Relaxed point defects in InSb (F-43m)

Each is one defect in a periodic cell, named by the atoms that it adds and removes. Nearby atoms may have rearranged, and its site needn't be the most stable one. Unless it was free, the lattice is the bulk crystal's, which may come from another functional.

One interstitial Sb atom (In27Sb28, charge +1), relaxed in r2SCAN+rVV10:
55
Lattice="9.784 0 -9.784 0 9.784 -9.784 9.784 9.784 0" pbc="T T T"
Sb 14.679 14.705 -17.937
Sb 17.935 17.936 -17.943
Sb 11.477 11.462 -17.847
In 19.562 16.309 -16.31
In 13.05 9.766 -16.231
In 9.887 13.111 -16.212
Sb 17.964 14.458 -14.911
Sb 14.761 18.02 -14.776
Sb 11.419 8.105 -14.663
Sb 14.682 11.422 -14.658
Sb 8.247 11.468 -14.62
Sb 11.484 14.769 -14.611
In 16.578 16.143 -13.235
In 9.855 9.773 -13.036
In 16.301 9.786 -13.034
In 13.054 13.061 -13.04
In 19.551 13.056 -13.043
Sb 14.006 17.237 -12.085
Sb 8.24 8.052 -11.508
Sb 4.81 11.486 -11.493
Sb 11.409 4.868 -11.421
Sb 14.665 8.154 -11.427
Sb 11.432 11.429 -11.409
Sb 17.94 11.417 -11.408
Sb 8.154 14.704 -11.412
Sb 14.745 14.559 -11.346
Sb 11.314 18.02 -11.34
In 6.073 9.312 -10.221
In 13.045 3.294 -9.759
In 9.84 6.521 -9.769
In 16.293 6.537 -9.799
In 13.057 9.79 -9.796
In 9.573 12.847 -9.836
In 9.743 0.138 -9.629
In 6.677 3.244 -9.637
In 12.84 16.14 -9.522
Sb 7.809 11.101 -8.491
Sb 11.43 8.187 -8.152
Sb 14.69 11.416 -8.157
Sb 8.246 4.94 -8.064
Sb 4.787 8.037 -8.063
Sb 11.174 14.454 -8.125
In 9.589 9.784 -6.723
In 6.467 12.852 -6.727
In 6.683 0.139 -6.565
In 6.536 6.514 -6.465
In 13.071 6.569 -6.521
In 13.053 13.052 -6.548
Sb 11.196 11.476 -5.115
Sb 4.881 4.863 -4.893
Sb 8.157 8.184 -4.884
In 12.871 10.064 -3.443
In 6.547 3.289 -3.259
In 3.27 6.488 -3.25
In 9.785 6.563 -3.242
